Relaxed structures: amorphous SiO2/HfO2 with an oxide layer of 50% Pr and 50% V

Each slab has the added oxide between SiO2 below and HfO2 above. Learned potentials melted, quenched and relaxed it. DFT then relaxed only its middle, for up to 12 steps.

A slab (Hf24O112Pr4Si24V4), relaxed in r2SCAN:
168
Lattice="10.5 0 0 0 10.5 0 0 0 30" pbc="T T F"
O 1.223 1.496 5.506
O 0.797 4.043 5.499
O 8.543 4.627 5.475
O 10.306 6.548 5.497
O 5.775 4.204 5.736
O 3.434 2.932 5.79
O 0.224 9.252 5.835
Si 10.056 5 5.979
Si 1.808 2.898 6.115
Si 1.114 0.074 6.287
Si 7.151 4.893 6.299
O 6.842 6.506 6.331
O 2.092 7.518 6.327
O 2.669 10.062 6.34
Si 0.482 7.724 6.379
O 4.549 8.046 6.637
Si 4.738 3.371 6.693
Si 3.081 8.616 6.975
Si 5.918 7.465 7.268
O 5.706 2.26 7.463
O 10.038 4.964 7.61
O 0.391 0.531 7.655
O 7.397 4.171 7.746
O 6.677 8.809 7.75
O 8.363 1.619 7.84
O 1.788 3.089 7.752
O 4.088 4.281 7.889
O 0.072 7.45 7.954
Si 7.131 2.637 8.23
Si 9.507 0.617 8.463
O 2.691 8.867 8.54
Si 2.647 4.184 8.625
O 1.87 5.605 8.614
Si 0.286 5.98 8.635
O 5.611 6.534 8.56
O 8.942 9.605 8.568
Si 7.537 9.067 9.095
O 6.942 2.67 9.834
O 9.79 1.124 9.939
O 7.7 7.633 9.878
O 4.118 10.444 9.935
Si 6.341 6.69 9.994
Si 2.81 9.441 10.025
O 2.953 3.707 10.115
O 6.751 10.088 10.073
O 10.277 5.789 10.178
O 6.719 5.327 10.719
O 1.543 10.181 10.688
Si 5.414 10.461 10.898
O 5.437 7.496 11.032
O 3.026 8.184 11.036
O 10.496 3.28 11.101
Si 9.846 1.826 11.371
Si 6.913 2.437 11.435
Si 0.192 4.83 11.46
O 5.704 1.355 11.663
Si 3.068 4.117 11.693
O 8.342 1.944 11.936
O 1.73 5.091 11.908
O 4.376 5.079 11.97
Si 4.304 8.088 12.021
Si 5.995 5.089 12.204
O 4.925 9.61 12.187
Si 1.058 10.102 12.278
O 0.159 0.939 12.435
O 3.162 2.791 12.543
O 6.464 3.571 12.479
O 9.607 5.188 12.652
O 0.26 8.739 12.654
Pr 8.685 7.523 12.881
O 7.72 9.582 13.032
O 6.597 6.205 13.196
O 2.307 10.143 13.329
O 3.962 7.512 13.444
Pr 4.071 1.147 13.797
O 0.709 4.154 14.329
Si 9.94 5.15 14.333
O 10.283 6.731 14.511
Pr 1.83 7.988 14.531
V 7.27 9.691 14.642
O 5.651 9.952 14.713
O 7.68 7.973 15.125
O 3.149 2.957 15.293
O 5.447 4.517 15.329
O 8.785 4.748 15.346
O 2.761 5.859 15.314
Pr 5.385 6.787 15.297
O 8.315 0.217 15.492
V 2 4.357 15.524
O 5.497 1.88 15.74
V 4.702 3.264 16.128
O 3.873 8.515 16.126
O 1.498 9.496 16.363
O 8.795 2.368 16.925
O 1.229 4.34 16.931
V 2.981 9.563 17.125
Hf 8.251 7.697 17.244
Hf 8.697 4.217 17.344
O 6.697 6.384 17.386
Hf 8.454 0.545 17.506
O 3.448 0.672 17.537
O 6.98 9.329 17.566
O 4.186 3.661 17.704
O 9.596 9.176 17.713
O 9.539 6.202 17.778
O 7.064 4.039 18.561
O 3.228 5.965 18.7
O 10.097 0.875 18.762
O 6.957 0.976 18.841
O 10.069 3.936 18.846
O 2.962 9.031 18.775
O 7.892 7.672 19.321
Hf 3.335 4.036 19.496
Hf 6.649 6.021 19.478
Hf 6.632 9.35 19.549
Hf 3.289 0.797 19.639
O 2.014 2.443 19.6
Hf 10.336 9.411 19.582
Hf 10.297 5.867 19.671
O 0.869 7.646 19.711
O 5.275 7.649 19.739
O 4.588 2.36 19.945
Hf 3.225 7.371 19.904
Hf 10.408 2.349 20.006
Hf 6.679 2.574 19.963
O 5.095 4.891 20.314
O 1.509 4.957 20.34
O 8.507 9.896 20.322
O 4.932 10.225 20.304
O 1.468 10.39 20.326
O 8.447 5.385 20.351
O 8.531 2.566 20.559
O 3.237 1.127 21.904
O 6.742 1.128 21.904
O 10.231 1.131 21.909
O 3.247 6.382 21.91
O 6.741 6.38 21.913
O 10.24 6.383 21.918
O 3.241 3.854 22.095
O 6.74 3.853 22.104
O 10.238 3.857 22.107
O 3.237 9.102 22.103
O 6.74 9.1 22.106
O 10.236 9.102 22.11
Hf 1.491 4.973 22.394
Hf 4.991 4.971 22.392
Hf 8.488 4.972 22.4
Hf 1.487 10.219 22.393
Hf 4.989 10.216 22.387
Hf 8.487 10.22 22.394
Hf 3.239 2.384 23.486
Hf 6.738 2.38 23.491
Hf 10.237 2.384 23.494
Hf 3.24 7.633 23.497
Hf 6.739 7.632 23.5
Hf 10.238 7.636 23.503
O 1.487 1.092 23.861
O 4.99 1.088 23.856
O 8.484 1.089 23.867
O 1.492 3.533 23.916
O 4.986 3.53 23.917
O 8.486 3.531 23.924
O 1.497 6.341 23.868
O 4.99 6.338 23.869
O 8.488 6.34 23.875
O 1.488 8.784 23.924
O 4.988 8.782 23.92
O 8.486 8.783 23.928

A slab (Hf24O112Pr4Si24V4), relaxed in r2SCAN:
168
Lattice="10.5 0 0 0 10.5 0 0 0 30" pbc="T T F"
O 4.267 8.167 5.327
O 5.078 5.465 5.381
O 4.216 2.88 5.455
O 3.462 0.288 5.57
O 1.594 2.156 5.849
O 9.48 2.924 5.767
O 6.843 3.628 5.82
Si 5.203 6.975 6.006
O 1.657 8.867 5.966
Si 3.172 1.799 6.126
Si 5.261 3.991 6.081
O 6.788 7.422 6.109
Si 3.259 9.254 6.077
O 10.28 0.239 6.202
O 8.656 5.58 6.29
O 9.494 8.159 6.338
Si 0.085 1.847 6.399
Si 8.335 3.964 6.394
Si 0.212 9.227 6.69
Si 8.275 7.118 6.77
O 4.516 6.729 7.446
O 3.715 9.208 7.648
O 3.427 1.845 7.737
O 4.916 3.97 7.693
O 0.013 2.103 8
O 8.313 3.641 7.975
O 0.502 9.185 8.308
O 8.092 7.309 8.391
Si 3.869 7.798 8.446
Si 4.4 2.756 8.666
Si 9.313 2.744 8.868
O 2.362 7.375 8.873
O 5.733 1.923 9.061
O 10.481 6.79 9.287
Si 1.012 8.058 9.382
O 8.302 1.744 9.704
Si 8.957 6.993 9.696
O 3.552 3.235 9.941
O 4.617 7.847 9.892
O 10.083 3.668 9.993
Si 6.83 2.209 10.236
O 8.367 5.68 10.435
O 6.839 3.786 10.58
O 8.834 8.244 10.697
O 2.406 0.913 10.906
O 1.176 8.62 10.852
Si 2.794 2.415 11.126
O 5.506 5.836 11.248
Si 4.344 6.96 11.218
O 2.96 6.181 11.379
Si 0.14 4.007 11.471
V 7.084 5.262 11.567
O 6.382 1.548 11.67
O 1.531 3.232 11.672
O 6.704 9.105 11.806
O 0.52 5.531 11.949
Si 8.062 8.272 12.101
O 3.908 2.485 12.388
O 4.533 10.405 12.433
O 7.612 6.774 12.549
O 4.466 7.905 12.543
Pr 2.003 9.802 12.476
O 9.553 3.465 12.559
Si 1.962 5.903 12.648
Si 5.123 1.424 12.676
Si 5.492 9.133 12.846
O 7.137 4.323 13.078
O 8.938 9.075 13.17
O 1.936 7.354 13.495
Si 8.545 3.847 13.747
O 2.511 4.88 13.719
O 5.264 1.539 14.272
O 6.018 9.255 14.348
O 0.659 9.703 14.368
O 8.19 2.506 14.595
Si 9.673 9.246 14.601
O 9.105 5.016 14.709
Pr 3.425 3.183 14.859
O 3.42 9.374 14.873
V 2.843 7.772 14.997
O 1.545 2.059 15.399
O 9.355 7.873 15.432
O 4.064 6.799 15.485
O 8.877 10.443 15.45
Hf 5.163 10.383 15.774
V 8.76 6.282 15.91
V 8.268 1.451 15.966
O 7.167 6.29 16.34
O 1.756 7.736 16.361
O 6.72 1.131 16.534
O 3.766 1.15 16.599
O 4.798 3.734 16.779
Hf 1.685 1.23 17.105
O 9.239 2.256 17.121
O 9.638 5.85 17.25
O 5.152 9.242 17.396
Pr 5.099 5.843 17.594
O 0.334 10.302 17.649
Si 2.009 7.178 17.857
O 2.667 5.724 17.979
Hf 4.319 2.464 18.243
O 2.372 2.856 18.153
O 0.65 7.443 18.709
O 3.033 8.088 18.796
O 2.845 0.483 18.869
O 8.274 0.628 19.023
O 7.926 4.4 18.98
Hf 9.146 2.65 19.138
O 8.602 7.903 19.112
Hf 9.75 9.672 19.138
Hf 4.331 9.664 19.159
O 5.41 1.052 19.33
O 10.459 4.13 19.279
Hf 9.62 5.972 19.356
O 5.024 3.94 19.498
O 6.029 6.394 19.77
O 0.15 1.507 19.877
Pr 2.121 4.365 20.158
O 5.869 9.297 20.412
Hf 6.982 0.611 20.539
Hf 6.687 4.539 20.483
Hf 1.826 0.724 20.619
Hf 1.815 7.719 20.635
Hf 7.211 7.808 20.578
O 0.602 9.455 20.562
O 7.826 2.56 20.843
O 0.469 6.208 20.807
O 8.236 6.006 21.042
O 3.133 9.532 21.043
O 2.944 2.365 21.055
O 3.148 6.258 21.072
O 8.323 9.592 21.077
O 1.825 0.798 22.695
O 7.074 0.795 22.696
O 1.824 4.296 22.697
O 7.072 4.298 22.697
O 1.824 7.797 22.694
O 7.075 7.793 22.695
O 4.352 0.798 22.896
O 9.604 0.794 22.895
O 4.352 4.3 22.895
O 9.602 4.292 22.896
O 4.353 7.798 22.893
O 9.603 7.795 22.893
Hf 3.242 2.548 23.18
Hf 8.491 2.543 23.181
Hf 3.241 6.049 23.18
Hf 8.492 6.044 23.18
Hf 3.242 9.547 23.18
Hf 8.492 9.546 23.18
Hf 0.58 0.793 24.283
Hf 5.827 0.796 24.282
Hf 0.578 4.292 24.283
Hf 5.827 4.297 24.284
Hf 0.577 7.793 24.281
Hf 5.83 7.796 24.282
O 1.875 2.545 24.653
O 4.682 2.549 24.708
O 7.122 2.545 24.652
O 9.934 2.542 24.708
O 1.876 6.047 24.654
O 4.684 6.05 24.707
O 7.126 6.048 24.654
O 9.935 6.044 24.705
O 1.875 9.545 24.653
O 4.684 9.546 24.707
O 7.124 9.548 24.652
O 9.934 9.543 24.707

A slab (Hf24O112Pr4Si24V4), relaxed in r2SCAN:
168
Lattice="10.5 0 0 0 10.5 0 0 0 30" pbc="T T F"
O 6.141 0.869 5.335
O 5.346 5.989 5.514
O 4.824 8.987 5.456
O 8.602 1.873 5.622
O 6.362 3.542 5.562
O 3.577 0.885 5.956
Si 7.016 2.098 5.962
Si 4.957 0.007 6.064
O 0.947 1.643 6.096
O 10.083 3.88 6.085
O 9.335 6.486 6.146
Si 5.143 7.518 6.123
O 1.465 5.712 6.19
Si 9.977 2.309 6.431
Si 5.979 4.816 6.492
Si 10.425 5.354 6.642
O 6.708 7.78 6.604
O 1.809 9.721 6.748
Si 2.174 0.802 6.776
Si 7.979 6.825 7.022
O 3.753 7.246 6.987
O 7.331 5.355 7.211
Si 2.366 6.455 7.341
O 6.782 2.084 7.575
O 5.356 10.391 7.661
O 5.014 4.557 7.772
O 1.222 7.476 7.886
O 9.706 1.882 7.978
Si 1.21 9.049 8.096
O 10.347 5.186 8.257
O 8.545 7.534 8.341
Si 6.513 0.741 8.432
O 2.41 1.189 8.372
O 10.334 9.829 8.371
O 2.702 5.34 8.467
O 7.905 10.429 8.451
Si 9.359 0.531 8.812
Si 4.13 4.897 9.089
O 2.133 9.34 9.513
Si 2.381 2.406 9.576
O 3.693 3.351 9.565
Si 10.274 4.473 9.693
O 1.095 3.42 9.789
Si 8.916 7.113 9.933
O 6.039 1.052 9.951
O 9.03 3.587 10.095
O 4.721 5.771 10.259
O 10.03 5.989 10.407
O 9.291 0.644 10.453
O 9.453 8.502 10.6
O 7.521 6.811 10.722
O 2.454 1.302 10.79
Si 2.671 10.179 10.813
O 4.304 9.916 11.123
Si 5.794 0.088 11.242
Si 8.826 9.786 11.31
O 7.19 9.718 11.357
O 5.807 3.676 11.488
Si 4.891 4.949 11.691
Pr 7.864 3.018 11.896
O 1.791 9.751 12.163
O 3.443 4.663 12.301
Si 7.36 6.416 12.305
O 5.959 0.984 12.599
O 8.186 5.09 12.61
O 5.714 6.048 12.607
O 9.616 9.992 12.726
Si 0.658 10.258 13.201
O 7.458 7.577 13.418
O 0.744 1.382 13.491
O 3.803 1.894 14.064
V 5.393 1.513 14.206
O 8.963 2.788 14.175
Pr 2.57 4.005 14.161
O 6.283 2.88 14.556
O 0.783 9.674 14.724
V 10.262 1.999 14.864
O 3.522 6.237 14.898
Pr 5.972 6.778 14.941
O 0.893 6.078 15.113
O 8.202 5.625 15.256
O 5.717 0.271 15.445
O 0.675 3.197 15.513
V 9.694 6.216 15.859
Si 2.285 6.622 15.853
O 3.898 3.623 16.054
O 9.451 1.246 16.238
Si 1.424 9.602 16.223
Pr 7.905 3.501 16.332
O 2.204 8.182 16.283
O 9.476 7.71 16.353
O 2.481 0.319 16.504
O 5.935 5.175 16.933
O 5.968 8.062 16.988
O 2.421 5.743 17.215
O 5.966 2.528 17.311
O 9.673 5.204 17.322
Hf 5.966 10.004 17.255
V 4.822 3.736 17.372
O 0.456 9.806 17.536
Hf 9.514 0.671 18.24
O 7.671 10.211 18.254
Hf 2.605 0.803 18.413
O 8.456 2.443 18.452
O 3.695 2.539 18.473
O 4.43 10.249 18.473
Hf 6.026 6.529 18.61
O 0.781 1.795 18.713
O 4.178 7.477 18.807
O 7.833 7.521 18.762
O 0.729 7.072 18.966
O 4.591 4.9 19.059
Hf 9.322 6.147 19.105
Hf 2.619 6.182 19.104
O 7.439 5.053 19.27
O 2.339 9.861 19.877
O 9.632 9.892 19.951
O 2.249 4.521 20.146
Hf 7.905 3.299 20.159
O 9.792 4.525 20.153
Hf 4.317 8.915 20.234
Hf 7.754 8.934 20.22
Hf 0.727 3.09 20.286
Hf 4.09 3.337 20.291
Hf 0.734 8.64 20.258
O 6.048 9.877 20.473
O 5.994 2.62 20.61
O 5.979 7.351 20.622
O 2.544 2.04 20.76
O 9.499 2.073 20.808
O 9.456 7.44 20.778
O 2.525 7.466 20.785
O 0.754 3.338 22.383
O 4.248 3.341 22.381
O 7.756 3.338 22.38
O 0.753 8.588 22.378
O 4.248 8.59 22.378
O 7.756 8.588 22.375
O 0.757 0.811 22.572
O 4.256 0.815 22.572
O 7.757 0.813 22.573
O 0.759 6.06 22.573
O 4.256 6.064 22.572
O 7.758 6.062 22.567
Hf 2.506 1.932 22.865
Hf 6.008 1.93 22.864
Hf 9.508 1.93 22.865
Hf 2.506 7.181 22.864
Hf 6.008 7.18 22.859
Hf 9.509 7.179 22.86
Hf 0.757 4.595 23.966
Hf 4.256 4.598 23.964
Hf 7.758 4.596 23.96
Hf 0.756 9.843 23.962
Hf 4.256 9.847 23.962
Hf 7.757 9.842 23.96
O 2.506 3.305 24.337
O 6.006 3.305 24.332
O 9.507 3.303 24.335
O 2.504 8.554 24.333
O 6.007 8.554 24.327
O 9.506 8.551 24.33
O 2.508 0.496 24.391
O 6.006 0.494 24.39
O 9.508 0.493 24.392
O 2.509 5.747 24.394
O 6.01 5.746 24.387
O 9.506 5.745 24.389

A slab (Hf24O112Pr4Si24V4), relaxed in r2SCAN:
168
Lattice="10.5 0 0 0 10.5 0 0 0 30" pbc="T T F"
O 1.266 4.502 5.371
O 9.204 5.132 5.548
O 0.423 7.21 5.48
O 2.024 1.841 5.697
O 6.231 4.824 5.736
O 7.524 7.031 5.805
O 1.295 9.807 5.765
Si 0.225 5.643 5.936
O 9.134 9.117 5.92
O 6.347 9.361 5.886
O 3.734 3.728 6.08
Si 7.704 5.474 6.143
Si 2.143 3.384 6.2
Si 0.193 8.676 6.205
O 3.873 10.435 6.288
Si 2.305 0.413 6.43
Si 7.675 8.526 6.367
Si 4.957 4.532 6.765
Si 5.14 9.681 6.962
O 4.251 5.845 7.403
O 0.579 5.734 7.53
O 1.551 3.405 7.742
O 7.866 5.01 7.691
O 4.654 8.32 7.701
O 0.396 8.59 7.796
O 2.048 0.667 8.014
O 5.615 3.677 7.982
O 7.579 8.41 7.992
O 5.914 10.472 8.163
O 7.849 2.363 8.431
Si 7.139 3.821 8.511
Si 4.088 7.032 8.491
Si 1.022 4.642 8.654
O 2.556 7.418 8.841
Si 7.001 9.549 8.986
Si 1.189 8.236 9.144
O 8.323 10.474 9.229
Si 2.221 0.524 9.626
O 10.181 4.726 9.583
Si 8.138 1.492 9.779
O 2.186 4.854 9.794
O 4.935 6.658 9.81
O 0.147 7.357 10.039
O 1.72 9.514 9.97
O 7.132 4.147 10.095
O 3.648 0.978 10.255
O 6.284 8.969 10.276
O 1.163 1.465 10.377
O 9.368 2.327 10.396
Si 10.06 5.975 10.627
O 7.276 1.163 11.146
O 8.558 6.036 11.2
Si 10.409 1.579 11.352
Si 2.171 5.099 11.413
Si 4.834 6.502 11.412
Si 7.415 4.855 11.514
O 3.286 6.209 11.745
O 0.637 5.567 11.838
Si 5.939 9.207 11.835
O 9.663 0.255 11.922
Si 4.123 1.181 11.852
O 5.95 5.465 11.953
O 4.8 10.245 12.174
O 2.537 3.819 12.292
O 5.311 7.779 12.301
Si 8.092 0.419 12.416
O 5.037 2.358 12.38
O 0.336 2.542 12.599
O 7.354 9.463 12.573
O 2.681 1.21 12.682
O 7.902 4.095 12.82
Si 1.916 2.56 13.097
O 8.029 1.26 13.745
Pr 9.926 4.685 14.107
O 8.77 6.807 14.323
Pr 6.286 2.612 14.388
O 4.136 6.031 14.445
Pr 6.258 6.864 14.574
O 1.776 2.738 14.676
O 2.065 8.198 14.663
O 1.507 5.538 14.801
V 2.699 6.64 15.085
O 5.563 8.856 15.091
O 4.367 1.278 15.209
O 8.909 9.395 15.226
O 8.737 3.27 15.413
V 8.967 7.835 15.703
O 0.868 0.235 16.029
Hf 2.602 1.414 15.983
O 6.778 4.788 15.984
O 6.768 1.021 16.158
Pr 9.007 1.088 16.262
Hf 5.329 10.205 16.414
O 9.743 5.28 16.546
Hf 1.63 8.951 16.513
O 7.565 7.517 16.64
O 10.417 7.728 16.711
V 8.223 4.417 16.842
O 2.913 7.11 16.788
O 3.27 10.039 16.758
O 3.135 2.688 17.416
O 8.321 2.997 17.825
O 5.751 9.014 18.115
O 8.184 5.582 18.361
Hf 10.08 6.431 18.439
O 1.523 5.53 18.487
O 5.032 6.153 18.531
O 8.712 0.627 18.64
O 4.861 1.001 18.558
O 1.436 8.408 18.642
O 1.896 0.911 18.693
Hf 3.121 6.932 18.844
Hf 6.865 7.252 18.817
V 3.381 1.846 18.914
O 8.933 8.008 19.047
Hf 8.326 2.377 19.725
O 6.581 3.317 19.84
O 3.324 3.257 19.938
O 3.622 8.619 19.903
Hf 5.247 9.926 19.947
O 10.252 3.15 19.952
Hf 1.817 9.888 20.03
Hf 1.305 4.346 20.134
Hf 5.255 4.709 20.084
Hf 8.598 9.727 20.065
O 6.809 8.639 20.313
O 0.017 5.918 20.432
O 10.444 0.012 20.547
O 7.058 0.697 20.539
O 3.306 5.769 20.502
O 6.662 6.028 20.508
O 3.455 0.587 20.574
O 1.653 4.623 22.165
O 5.156 4.614 22.168
O 8.653 4.618 22.166
O 1.648 9.869 22.165
O 5.154 9.865 22.17
O 8.644 9.868 22.169
O 1.653 1.893 22.367
O 5.153 1.89 22.374
O 8.651 1.893 22.369
O 1.651 7.145 22.351
O 5.15 7.139 22.359
O 8.648 7.143 22.355
Hf 3.399 6.026 22.649
Hf 6.9 6.024 22.649
Hf 10.399 6.028 22.643
Hf 3.401 0.779 22.661
Hf 6.902 0.776 22.662
Hf 10.4 0.779 22.654
Hf 1.649 8.609 23.744
Hf 5.151 8.606 23.749
Hf 8.649 8.607 23.747
Hf 1.653 3.365 23.751
Hf 5.155 3.361 23.756
Hf 8.655 3.364 23.753
O 3.4 4.652 24.121
O 6.905 4.651 24.123
O 10.402 4.654 24.116
O 3.396 9.897 24.123
O 6.899 9.895 24.129
O 10.396 9.898 24.119
O 3.402 2.213 24.188
O 6.904 2.211 24.19
O 10.404 2.213 24.182
O 3.397 7.457 24.175
O 6.9 7.455 24.175
O 10.401 7.457 24.171

A slab (Hf24O112Pr4Si24V4), relaxed in r2SCAN:
168
Lattice="10.5 0 0 0 10.5 0 0 0 30" pbc="T T F"
O 4.432 2.27 5.325
O 1.666 3.479 5.442
O 6.175 0.134 5.61
O 7.003 2.709 5.743
O 9.395 3.806 5.669
O 8.606 9.774 5.994
Si 5.783 1.675 6.052
Si 3.135 2.977 6.058
O 7.207 5.324 6.285
O 6.801 7.912 6.267
O 0.163 8.031 6.317
Si 0.353 3.848 6.393
Si 7.929 3.869 6.396
Si 7.053 9.508 6.437
O 0.58 0.2 6.551
O 3.737 4.37 6.623
Si 10.016 9.482 6.734
O 2.503 6.864 6.77
O 0.433 5.36 7.01
O 2.725 1.775 7.064
Si 6.63 6.561 7.172
Si 0.928 6.899 7.223
Si 3.577 5.791 7.369
O 0.365 2.667 7.54
O 5.041 6.431 7.461
Si 1.262 1.297 7.553
O 5.627 1.62 7.687
O 8.175 3.65 7.982
O 6.676 9.743 8.01
O 9.646 9.429 8.302
O 7.392 6.573 8.617
Si 6.426 0.661 8.744
O 2.892 5.455 8.8
O 0.65 7.372 8.778
O 1.536 0.612 8.982
O 7.923 1.244 9.007
Si 8.495 2.701 9.283
Si 10.452 8.711 9.574
O 9.995 2.374 9.837
Si 7.886 6.942 10.101
O 5.675 0.561 10.155
Si 0.428 1.071 10.211
O 9.141 7.957 10.311
Si 2.991 5.172 10.392
O 7.624 3.334 10.492
O 10.059 10.248 10.503
O 1.276 8.712 10.619
O 3.957 8.256 10.699
O 4.573 5.194 10.801
O 2.369 3.77 10.913
O 6.703 7.783 10.876
O 8.457 5.706 10.98
O 2.244 6.334 11.266
Si 2.472 7.948 11.315
O 1.16 1.554 11.567
Si 5.292 8.188 11.624
Si 6.134 0.6 11.726
Si 7.934 4.32 11.719
O 7.696 0.581 12.012
Si 1.904 2.863 12.198
Si 5.121 5.38 12.321
O 5.529 9.647 12.279
O 5.533 1.954 12.386
Pr 8.811 9.206 12.373
O 6.618 4.869 12.458
O 5.036 6.962 12.678
O 8.882 3.77 12.862
O 2.481 8.472 12.884
O 3.109 2.165 13.04
O 0.976 3.614 13.263
O 4.347 4.365 13.316
Si 4.554 2.734 13.412
O 0.195 10.177 13.497
O 10.484 7.645 13.635
V 1.144 8.847 13.976
Pr 10.115 5.363 14.082
O 7.456 8.519 14.164
Pr 10.069 1.849 14.401
O 5.232 2.507 14.881
O 5.356 10.378 15.025
O 7.718 1.049 15.144
V 6.228 8.826 15.26
O 5.253 7.513 15.396
Si 6.122 1.268 15.455
O 1.561 1.465 15.51
O 1.629 9.031 15.585
O 8.264 5.818 15.781
O 9.71 3.625 15.863
O 0.799 5.884 15.973
O 3.44 5.692 16.459
O 9.888 0.302 16.551
Hf 1.296 0.204 16.871
V 8.789 4.647 16.89
Pr 5.767 5.707 16.855
O 6.919 9.012 16.866
O 6.244 1.37 17.069
V 1.945 5.545 17.142
Hf 8.056 0.257 17.218
O 7.271 3.881 17.338
O 1.818 3.99 17.858
O 9.573 5.182 18.294
O 1.74 1.415 18.521
O 7.463 6.564 18.488
O 4.775 4.125 18.571
O 1.787 6.582 18.602
O 8.155 1.61 18.727
O 1.559 9.39 18.674
O 4.801 6.838 18.754
O 4.768 9.315 18.818
Hf 6.398 2.752 18.892
O 8.292 9.511 18.876
O 4.679 1.64 18.984
Hf 3.079 2.92 19.067
Hf 6.562 8.234 19.125
Hf 3.102 8.156 19.241
Hf 8.446 5.602 20.144
Hf 1.464 0.303 20.23
O 6.732 4.354 20.176
Hf 4.855 5.487 20.286
Hf 4.795 0.183 20.383
Hf 8.194 0.385 20.363
O 2.945 4.402 20.404
Hf 1.059 5.498 20.369
O 10.05 4.317 20.548
O 10.107 0.936 20.681
O 6.546 1.656 20.743
O 10.052 6.887 20.742
O 3.076 9.574 20.718
O 6.525 9.612 20.667
O 2.94 1.664 20.785
O 3.146 6.903 20.811
O 6.519 6.906 20.794
O 1.305 0.451 22.437
O 4.807 0.455 22.437
O 8.313 0.451 22.438
O 1.304 5.701 22.438
O 4.803 5.703 22.436
O 8.313 5.702 22.438
O 1.305 2.979 22.633
O 4.802 2.982 22.63
O 8.302 2.979 22.635
O 1.301 8.229 22.637
O 4.801 8.231 22.634
O 8.299 8.228 22.636
Hf 3.053 1.867 22.921
Hf 6.551 1.869 22.922
Hf 10.053 1.866 22.921
Hf 3.05 7.118 22.923
Hf 6.55 7.118 22.924
Hf 10.051 7.116 22.924
Hf 1.304 4.452 24.022
Hf 4.802 4.453 24.021
Hf 8.306 4.453 24.022
Hf 1.302 9.703 24.023
Hf 4.802 9.704 24.022
Hf 8.303 9.702 24.023
O 3.052 0.498 24.393
O 6.554 0.498 24.392
O 10.054 0.496 24.395
O 3.054 3.307 24.447
O 6.55 3.308 24.446
O 10.054 3.307 24.445
O 3.052 5.749 24.395
O 6.553 5.747 24.393
O 10.055 5.747 24.397
O 3.053 8.558 24.448
O 10.05 8.556 24.447
O 6.548 8.557 24.45
